Relaxed point defects in In4GeS4 (Pa-3)

Each is one defect in a periodic cell, named by the atoms that it adds and removes. Nearby atoms may have rearranged, and its site needn't be the most stable one. Unless it was free, the lattice is the bulk crystal's, which may come from another functional.

One interstitial O atom (Ge8In32OS32, charge -2), loosely relaxed in r2SCAN:
73
Lattice="12.3044 0 0 0 12.3044 0 0 0 12.3044" pbc="T T T"
In 11.543 2.736 0.404
In 6.893 8.86 0.401
In 9.583 11.746 0.733
S 9.249 1.912 0.841
S 11.226 5.155 0.937
In 8.74 5.609 0.888
S 9.268 8.193 0.934
S 7.125 11.298 0.888
Ge 1.183 1.194 1.242
Ge 4.972 7.275 1.275
O 7.316 3.99 1.533
S 1.01 9.131 2.048
S 4.885 2.871 2.265
In 5.946 5.243 2.744
In 3.476 8.859 2.744
In 0.418 11.485 2.745
In 2.506 2.736 2.852
S 4.072 11.338 3.033
In 8.595 3.058 3.129
S 1.967 5.206 3.059
S 10.226 11.274 3.12
In 6.601 11.63 3.306
In 11.743 5.386 3.369
In 9.502 8.822 3.375
S 8.44 5.642 3.561
S 11.199 3.024 4.01
S 7.072 9.255 4.046
Ge 7.393 1.354 4.781
Ge 11.087 7.414 4.894
S 5.205 5.164 5.176
S 3.164 8.222 5.208
S 0.946 11.325 5.183
S 2.894 2.053 5.302
In 2.789 5.703 5.391
In 3.372 11.858 5.416
In 5.315 2.726 5.647
In 0.778 8.899 5.712
In 11.579 3.383 6.492
In 6.893 9.598 6.554
In 8.932 0.539 6.788
In 9.508 6.577 6.797
S 7.084 7.152 6.99
S 11.386 0.955 7.073
S 9.21 4.076 7.079
S 9.261 10.3 7.055
Ge 1.274 4.876 7.389
Ge 4.92 11.11 7.419
S 5.21 3.125 8.178
S 0.985 9.264 8.236
In 0.448 6.872 8.903
In 3.43 9.572 8.923
In 5.744 0.8 8.956
In 2.801 3.422 8.972
S 2.113 0.963 9.248
S 8.266 0.996 9.195
S 4.059 7.118 9.184
S 10.233 7.116 9.185
In 6.585 6.895 9.409
In 11.884 0.739 9.52
In 8.933 3.461 9.543
In 9.558 9.554 9.488
S 11.396 3.122 10.19
S 7.112 9.265 10.178
Ge 7.413 5.01 10.977
Ge 11.099 11.008 11.022
S 0.973 7.042 11.347
S 5.284 0.981 11.396
S 3.187 4.024 11.396
S 3.152 10.251 11.369
In 2.853 0.5 11.633
In 3.424 6.514 11.58
In 0.788 9.484 11.832
In 5.731 3.373 12.192

One interstitial O atom (Ge8In32OS32), loosely relaxed in r2SCAN:
73
Lattice="12.3044 0 0 0 12.3044 0 0 0 12.3044" pbc="T T T"
In 11.599 2.757 0.442
In 6.922 8.922 0.447
In 9.196 5.845 0.719
In 9.553 11.862 0.766
S 9.214 2.082 0.933
S 11.554 5.193 0.998
S 9.352 8.353 0.985
S 7.119 11.366 0.962
Ge 1.249 1.208 1.282
Ge 4.927 7.375 1.254
S 0.97 9.148 2.102
S 5.1 2.829 2.249
In 5.809 5.255 2.519
In 3.438 8.898 2.773
In 0.443 11.524 2.791
In 2.648 2.695 2.928
S 8.293 5.193 3.009
S 2.115 5.172 3.099
S 4.076 11.361 3.057
S 10.236 11.393 3.161
In 8.937 2.753 3.378
In 11.917 5.402 3.448
In 6.596 11.591 3.386
In 9.575 8.947 3.451
S 11.382 3.017 4.09
S 7.114 9.21 4.066
Ge 7.412 1.265 4.917
Ge 11.07 7.395 4.935
S 5.304 5.178 5.076
S 3.154 8.233 5.229
S 0.948 11.337 5.226
S 3.021 2.055 5.356
In 2.903 5.71 5.438
In 3.38 11.838 5.444
In 5.43 2.799 5.747
In 0.766 8.902 5.732
In 11.582 3.378 6.606
In 6.914 9.548 6.572
In 8.95 0.444 6.888
In 9.52 6.582 6.898
S 11.382 0.942 7.113
S 9.204 4.067 7.123
S 7.087 7.114 7.058
S 9.294 10.226 7.096
Ge 1.283 4.908 7.374
Ge 4.916 11.034 7.41
S 0.955 9.252 8.248
S 5.213 3.137 8.294
In 5.718 0.743 8.892
In 2.731 3.355 8.897
In 0.438 6.869 8.922
In 3.404 9.512 8.913
S 2.094 0.902 9.211
S 4.107 7.068 9.191
S 8.23 0.928 9.274
S 10.214 7.103 9.278
In 11.878 0.73 9.547
In 6.631 7.002 9.496
In 8.896 3.364 9.581
In 9.567 9.575 9.552
S 11.371 3.108 10.235
S 7.115 9.37 10.233
Ge 7.646 5.159 11.057
Ge 11.084 11.054 11.085
S 5.201 0.801 11.346
S 0.968 7.066 11.342
S 2.828 4.055 11.365
S 3.115 10.148 11.376
In 2.741 0.325 11.59
In 3.418 6.559 11.573
In 0.726 9.475 11.889
In 4.969 3.084 12.093
O 6.294 4.631 12.171

One interstitial O atom (Ge8In32OS32, charge +2), loosely relaxed in r2SCAN:
73
Lattice="12.3044 0 0 0 12.3044 0 0 0 12.3044" pbc="T T T"
In 6.864 9.002 0.37
In 11.747 3.019 0.616
In 8.924 5.767 0.723
In 9.567 11.839 0.729
S 7.105 11.443 0.886
S 9.485 2.068 1.038
S 11.397 5.397 1.029
S 9.219 8.285 0.962
Ge 4.897 7.458 1.175
Ge 1.715 0.402 1.331
O 1.267 2.197 1.568
S 5.083 3.086 2.019
S 0.856 8.958 2.035
In 5.717 5.484 2.71
In 3.314 8.911 2.685
In 2.724 3.181 2.836
S 3.812 11.552 2.804
In 0.234 11.202 2.917
S 8.214 5.225 3.086
S 1.995 5.498 3.06
S 10.096 11.346 3.161
In 6.523 11.699 3.284
In 8.926 2.797 3.433
In 9.357 8.892 3.425
In 11.763 5.556 3.495
S 6.899 9.295 4.011
S 11.371 3.129 4.081
Ge 7.351 1.31 4.906
Ge 10.944 7.513 4.988
S 2.94 2.161 5.117
S 5.18 5.277 5.133
S 3.086 8.399 5.192
S 0.86 11.406 5.274
In 3.307 11.917 5.322
In 2.793 5.883 5.464
In 5.348 2.852 5.664
In 0.677 8.966 5.79
In 6.871 9.571 6.548
In 11.609 3.424 6.593
In 8.95 0.481 6.868
In 9.501 6.599 6.958
S 7.077 7.13 7.042
S 11.384 1.005 7.142
S 9.256 10.265 7.058
S 9.248 4.087 7.19
Ge 4.893 11.122 7.315
Ge 1.265 4.955 7.388
S 5.212 3.177 8.175
S 0.952 9.282 8.275
In 5.792 0.809 8.811
In 3.438 9.505 8.798
In 2.776 3.442 8.887
In 0.408 6.895 8.918
S 2.129 0.96 9.15
S 4.102 7.061 9.096
S 8.295 0.969 9.256
S 10.207 7.141 9.317
In 6.619 6.911 9.48
In 9.544 9.597 9.512
In 11.919 0.743 9.565
In 9.028 3.394 9.641
S 7.092 9.312 10.165
S 11.531 3.106 10.385
Ge 7.436 4.94 11.038
Ge 11.104 11.05 11.055
In 3.044 0.261 11.343
S 5.364 0.994 11.268
S 3.027 4.073 11.335
S 0.959 7.031 11.33
S 3.183 10.069 11.289
In 3.401 6.607 11.482
In 5.407 3.441 11.793
In 0.751 9.454 11.805

One interstitial O atom (Ge8In32OS32, charge -1, atomic moments summing to 0.6 μB), loosely relaxed in r2SCAN:
73
Lattice="12.3044 0 0 0 12.3044 0 0 0 12.3044" pbc="T T T"
In 11.55 2.741 0.41
In 6.877 8.887 0.412
In 9.566 11.767 0.729
S 9.223 1.951 0.814
S 11.258 5.165 0.942
In 8.802 5.674 0.885
S 7.113 11.318 0.9
S 9.256 8.218 0.952
Ge 1.198 1.207 1.253
Ge 4.95 7.325 1.297
O 7.251 4.117 1.365
S 0.979 9.141 2.064
S 4.921 2.857 2.316
In 5.871 5.269 2.734
In 3.437 8.88 2.767
In 0.417 11.504 2.759
In 2.523 2.73 2.884
S 4.047 11.35 3.033
In 8.605 3.005 3.099
S 1.985 5.201 3.076
S 10.217 11.315 3.121
In 6.573 11.616 3.317
In 11.771 5.37 3.38
In 9.514 8.873 3.397
S 8.388 5.527 3.496
S 11.213 3.007 4.002
S 7.071 9.243 4.045
Ge 7.387 1.336 4.775
Ge 11.062 7.394 4.896
S 5.195 5.171 5.182
S 3.138 8.227 5.225
S 0.934 11.319 5.195
S 2.9 2.055 5.329
In 2.784 5.71 5.418
In 3.359 11.857 5.42
In 5.326 2.732 5.642
In 0.748 8.892 5.721
In 11.591 3.357 6.485
In 6.879 9.58 6.552
In 8.952 0.5 6.758
In 9.501 6.563 6.827
S 7.071 7.133 6.977
S 11.397 0.937 7.078
S 9.211 4.054 7.054
S 9.254 10.262 7.055
Ge 1.27 4.861 7.408
Ge 4.902 11.092 7.415
S 5.254 3.121 8.176
S 0.938 9.242 8.248
In 5.739 0.78 8.935
In 0.423 6.845 8.929
In 3.385 9.581 8.916
In 2.851 3.418 8.955
S 8.269 0.943 9.174
S 4.027 7.122 9.178
S 10.193 7.082 9.225
S 2.141 0.971 9.264
In 6.526 6.925 9.384
In 11.912 0.72 9.519
In 8.963 3.364 9.486
In 9.54 9.547 9.5
S 11.408 3.103 10.192
S 7.092 9.268 10.187
Ge 7.621 5.104 10.894
Ge 11.09 11.007 11.025
S 5.318 0.985 11.389
S 3.354 4.073 11.38
S 0.972 7.037 11.366
S 3.141 10.252 11.37
In 2.871 0.495 11.648
In 3.427 6.583 11.594
In 0.773 9.487 11.851
In 5.741 3.337 12.233

One interstitial O atom (Ge8In32OS32, charge +1, atomic moments summing to 0.6 μB), loosely relaxed in r2SCAN:
73
Lattice="12.3044 0 0 0 12.3044 0 0 0 12.3044" pbc="T T T"
In 11.503 3.154 0.431
In 6.845 9.029 0.404
In 9.576 11.872 0.744
In 8.849 5.833 0.752
S 7.12 11.454 0.932
S 9.325 2.109 0.981
S 11.312 5.501 1.004
S 9.211 8.332 0.964
Ge 4.908 7.432 1.192
O 0.947 2.436 1.336
Ge 1.689 0.727 1.363
S 5.09 3.077 2.018
S 0.926 9.041 2.074
In 2.654 2.993 2.728
In 5.692 5.452 2.726
In 3.387 8.865 2.76
In 0.364 11.346 2.877
S 2.019 5.368 3.038
S 4.032 11.347 2.975
S 8.195 5.233 3.113
S 10.191 11.376 3.151
In 8.9 2.795 3.418
In 9.477 8.922 3.428
In 6.565 11.602 3.355
In 11.802 5.501 3.456
S 11.343 3.101 4.075
S 7.034 9.22 4.054
Ge 7.373 1.27 4.898
Ge 11.019 7.473 4.965
S 2.958 2.114 5.113
S 5.19 5.234 5.156
S 3.119 8.279 5.233
S 0.92 11.367 5.277
In 2.778 5.771 5.439
In 3.36 11.891 5.36
In 5.36 2.8 5.644
In 0.733 8.935 5.778
In 11.567 3.418 6.585
In 6.895 9.563 6.574
In 8.953 0.476 6.87
In 9.511 6.626 6.926
S 11.385 0.99 7.118
S 9.199 4.109 7.124
S 7.081 7.124 7.066
S 9.275 10.261 7.091
Ge 4.91 11.101 7.35
Ge 1.243 4.927 7.392
S 5.208 3.149 8.161
S 0.961 9.278 8.274
In 5.781 0.787 8.833
In 3.438 9.52 8.837
In 2.773 3.413 8.872
In 0.428 6.895 8.926
S 4.098 7.075 9.119
S 2.115 0.948 9.162
S 8.283 0.985 9.251
S 10.22 7.133 9.297
In 6.611 6.922 9.502
In 9.556 9.589 9.544
In 11.905 0.745 9.551
In 8.95 3.431 9.565
S 11.441 3.154 10.245
S 7.097 9.314 10.192
Ge 7.415 4.948 11.047
Ge 11.111 11.059 11.073
S 5.343 0.975 11.276
S 3.05 4.071 11.311
S 0.975 7.06 11.341
S 3.194 10.12 11.317
In 2.982 0.317 11.417
In 3.41 6.594 11.503
In 5.42 3.413 11.807
In 0.782 9.492 11.858
